Relaxed structures: Pm-3m RuAl(110) on P63mc AlN(11-20)

6 cells of RuAl(110) on 3 of AlN(11-20), with [1-11] along [1-100]; the film is strained by +4.1% and +2.2% in the plane and −2.0% along its normal. The learned potential PET-MAD placed the film on the substrate, for up to three pairs of terminations. DFT then relaxed up to 6 Å on each side of the interface, with the rest of the substrate held and the rest of the film rigid, and the same atoms of each slab alone.

The interface (108 Al, 72 N and 36 Ru atoms), relaxed in r2SCAN+rVV10:
216
Lattice="0 5.3721 0 -14.9154 0 0 0 0 43.2" pbc="T T F"
N -11.808 0.896 6.967
N -6.837 0.896 6.967
N -1.865 0.896 6.967
N -14.293 4.478 6.968
N -9.321 4.478 6.968
N -4.349 4.478 6.968
Al -10.046 0.734 7.138
Al -5.074 0.734 7.138
Al -0.102 0.734 7.138
Al -12.53 4.64 7.135
Al -7.559 4.64 7.135
Al -2.587 4.64 7.135
Al -9.943 3.568 8.449
Al -4.971 3.568 8.449
Al 0.001 3.568 8.449
N -14.324 1.79 8.488
Al -12.428 1.804 8.45
N -9.353 1.79 8.488
Al -7.456 1.804 8.45
N -4.381 1.79 8.488
Al -2.484 1.804 8.45
N -11.838 3.582 8.486
N -6.867 3.582 8.486
N -1.895 3.582 8.486
N -11.853 0.905 10.043
N -6.881 0.905 10.043
N -1.909 0.905 10.043
N -14.338 4.468 10.043
N -9.366 4.468 10.043
N -4.395 4.468 10.043
Al -9.953 0.891 10.062
Al -4.981 0.891 10.062
Al -0.009 0.891 10.062
Al -12.438 4.482 10.061
Al -7.466 4.482 10.061
Al -2.494 4.482 10.061
N -14.333 1.79 11.595
Al -12.438 1.794 11.598
N -9.361 1.79 11.595
Al -7.466 1.794 11.598
N -4.39 1.79 11.595
Al -2.494 1.794 11.598
N -11.848 3.582 11.595
Al -9.952 3.579 11.597
N -6.876 3.582 11.595
Al -4.98 3.579 11.597
N -1.904 3.582 11.595
Al -0.009 3.579 11.597
N -11.849 0.895 13.144
Al -9.952 0.895 13.144
N -6.878 0.895 13.144
Al -4.98 0.895 13.144
N -1.906 0.895 13.144
Al -0.008 0.895 13.144
N -14.335 4.477 13.144
Al -12.438 4.477 13.144
N -9.364 4.477 13.144
Al -7.466 4.477 13.144
N -4.392 4.477 13.144
Al -2.494 4.477 13.144
N -14.335 1.791 14.695
Al -12.438 1.791 14.695
N -9.364 1.791 14.695
Al -7.466 1.791 14.695
N -4.392 1.791 14.695
Al -2.494 1.791 14.695
N -11.849 3.581 14.695
Al -9.952 3.581 14.695
N -6.878 3.581 14.695
Al -4.98 3.581 14.695
N -1.906 3.581 14.695
Al -0.008 3.581 14.695
N -11.849 0.895 16.245
Al -9.952 0.895 16.245
N -6.878 0.895 16.245
Al -4.98 0.895 16.245
N -1.906 0.895 16.245
Al -0.008 0.895 16.245
N -14.335 4.477 16.245
Al -12.438 4.477 16.245
N -9.364 4.477 16.245
Al -7.466 4.477 16.245
N -4.392 4.477 16.245
Al -2.494 4.477 16.245
N -14.335 1.791 17.796
Al -12.438 1.791 17.796
N -9.364 1.791 17.796
Al -7.466 1.791 17.796
N -4.392 1.791 17.796
Al -2.494 1.791 17.796
N -11.849 3.581 17.796
Al -9.952 3.581 17.796
N -6.878 3.581 17.796
Al -4.98 3.581 17.796
N -1.906 3.581 17.796
Al -0.008 3.581 17.796
N -11.852 0.894 19.342
Al -9.951 0.884 19.34
N -6.87 0.887 19.34
N -14.338 4.49 19.334
Al -12.442 4.48 19.334
N -9.354 4.469 19.344
Al -2.497 4.487 19.349
Al -4.976 0.903 19.362
N -1.907 0.909 19.36
Al -0.009 0.909 19.363
Al -7.456 4.466 19.362
N -4.393 4.481 19.353
N -14.342 1.82 20.924
Al -12.442 1.801 20.886
N -9.36 1.766 20.885
Al -7.463 1.762 20.896
N -4.382 1.803 20.925
Al -2.486 1.815 20.916
N -11.839 3.578 20.86
Al -9.945 3.556 20.881
N -6.873 3.554 20.917
Al -4.977 3.592 20.912
N -1.912 3.61 20.905
Al -0.019 3.609 20.881
Al -9.96 0.846 22.428
N -6.839 0.821 22.408
N -11.845 0.871 22.419
N -14.312 4.547 22.376
Al -12.44 4.485 22.401
N -9.348 4.453 22.437
Al -4.965 0.921 22.494
N -1.895 0.932 22.482
Al -0.009 0.947 22.519
Al -7.47 4.411 22.505
N -4.374 4.508 22.467
Al -2.479 4.515 22.472
N -11.826 3.497 23.799
Al -12.449 1.794 23.916
N -9.313 1.774 23.859
Al -10.007 3.462 23.876
N -1.79 3.62 23.947
Al -14.829 3.707 23.93
Al -7.488 1.611 23.952
Al -2.456 1.877 24.013
N -6.891 3.465 24.043
Al -5.054 3.641 23.974
N -14.304 1.85 24.086
N -4.331 1.859 24.052
Al -4.507 0.817 25.721
Al -1.745 4.303 25.745
Ru -11.689 3.535 25.939
Ru -6.79 5.214 25.877
Ru -14.287 5.311 25.93
Ru -9.298 1.643 25.963
Al -14.12 2.54 26.1
Al -6.76 2.641 26.141
Ru -4.179 3.466 26.203
Al -11.723 0.75 26.256
Al -9.248 4.42 26.261
Ru -1.892 1.511 26.428
Ru -3.054 5.335 27.835
Al -7.956 0.741 28.045
Ru -5.492 1.621 28.041
Ru -0.572 3.459 27.989
Al -12.995 4.404 28.034
Al -10.484 2.587 28.076
Ru -8.019 3.397 28.143
Al -5.6 4.373 28.072
Al -0.353 0.726 28.176
Ru -12.938 1.757 28.154
Ru -10.485 5.271 28.195
Al -3.061 2.678 28.272
Al -4.261 0.775 30.132
Ru -9.234 1.671 30.148
Ru -1.781 1.659 30.142
Al -1.79 4.385 30.114
Ru -6.756 5.241 30.149
Al -11.727 0.799 30.201
Al -6.738 2.528 30.154
Al -14.256 2.595 30.154
Ru -11.734 3.484 30.155
Ru -4.308 3.494 30.172
Al -9.231 4.352 30.197
Ru -14.183 5.239 30.176
Al -8.002 0.777 32.209
Al -0.544 0.777 32.209
Ru -12.972 1.673 32.229
Ru -5.515 1.673 32.229
Al -10.487 2.568 32.209
Al -3.03 2.568 32.209
Ru -8.001 3.464 32.229
Ru -0.543 3.464 32.229
Al -12.973 4.358 32.209
Al -5.516 4.358 32.209
Ru -10.486 5.255 32.229
Ru -3.029 5.255 32.229
Ru -9.245 1.67 34.248
Ru -1.788 1.67 34.248
Ru -11.731 3.461 34.248
Ru -4.273 3.461 34.248
Ru -14.217 5.252 34.248
Ru -6.759 5.252 34.248
Al -11.732 0.774 34.284
Al -4.274 0.774 34.284
Al -14.218 2.565 34.284
Al -6.76 2.565 34.284
Al -9.246 4.356 34.284
Al -1.788 4.356 34.284
Al -8.004 0.774 36.27
Al -0.546 0.774 36.27
Ru -12.973 1.669 36.29
Ru -5.516 1.669 36.29
Al -10.489 2.564 36.27
Al -3.032 2.564 36.27
Ru -8.002 3.459 36.29
Ru -0.544 3.459 36.29
Al -12.975 4.355 36.27
Al -5.518 4.355 36.27
Ru -10.488 5.25 36.29
Ru -3.03 5.25 36.29

The strained slab of Pm-3m RuAl(110) alone (36 Al and 36 Ru atoms), relaxed in r2SCAN+rVV10:
72
Lattice="0 5.3721 0 -14.9154 0 0 0 0 24" pbc="T T F"
Al -11.715 0.813 6.9
Al -4.257 0.813 6.9
Ru -9.229 1.707 6.857
Ru -1.771 1.707 6.857
Al -14.201 2.604 6.9
Al -6.743 2.604 6.9
Ru -11.715 3.498 6.857
Ru -4.257 3.498 6.857
Al -9.229 4.394 6.9
Al -1.771 4.394 6.9
Ru -14.201 5.288 6.857
Ru -6.743 5.288 6.857
Al -7.987 0.811 8.889
Al -0.529 0.811 8.889
Ru -12.959 1.706 8.929
Ru -5.501 1.706 8.929
Al -10.473 2.602 8.889
Al -3.015 2.602 8.889
Ru -7.987 3.497 8.929
Ru -0.529 3.497 8.929
Al -12.959 4.393 8.889
Al -5.501 4.393 8.889
Ru -10.473 5.288 8.929
Ru -3.015 5.288 8.929
Al -11.715 0.812 10.974
Al -4.257 0.812 10.974
Ru -9.229 1.708 10.954
Ru -1.771 1.708 10.954
Al -14.201 2.603 10.974
Al -6.743 2.603 10.974
Ru -11.715 3.498 10.954
Ru -4.257 3.498 10.954
Al -9.229 4.394 10.974
Al -1.771 4.394 10.974
Ru -14.201 5.289 10.954
Ru -6.743 5.289 10.954
Al -7.986 0.812 13.015
Al -0.529 0.812 13.015
Ru -12.957 1.708 13.035
Ru -5.5 1.708 13.035
Al -10.472 2.603 13.015
Al -3.015 2.603 13.015
Ru -7.986 3.499 13.035
Ru -0.528 3.499 13.035
Al -12.958 4.394 13.015
Al -5.501 4.394 13.015
Ru -10.471 5.29 13.035
Ru -3.014 5.29 13.035
Al -11.717 0.81 15.09
Al -4.259 0.81 15.09
Ru -9.23 1.706 15.054
Ru -1.772 1.706 15.054
Al -14.203 2.6 15.09
Al -6.745 2.6 15.09
Ru -11.716 3.496 15.054
Ru -4.258 3.496 15.054
Al -9.231 4.391 15.09
Al -1.773 4.391 15.09
Ru -14.202 5.287 15.054
Ru -6.744 5.287 15.054
Al -7.988 0.809 17.077
Al -0.531 0.809 17.077
Ru -12.958 1.704 17.096
Ru -5.501 1.704 17.096
Al -10.474 2.6 17.077
Al -3.017 2.6 17.077
Ru -7.987 3.494 17.096
Ru -0.529 3.494 17.096
Al -12.96 4.39 17.077
Al -5.503 4.39 17.077
Ru -10.472 5.285 17.096
Ru -3.015 5.285 17.096
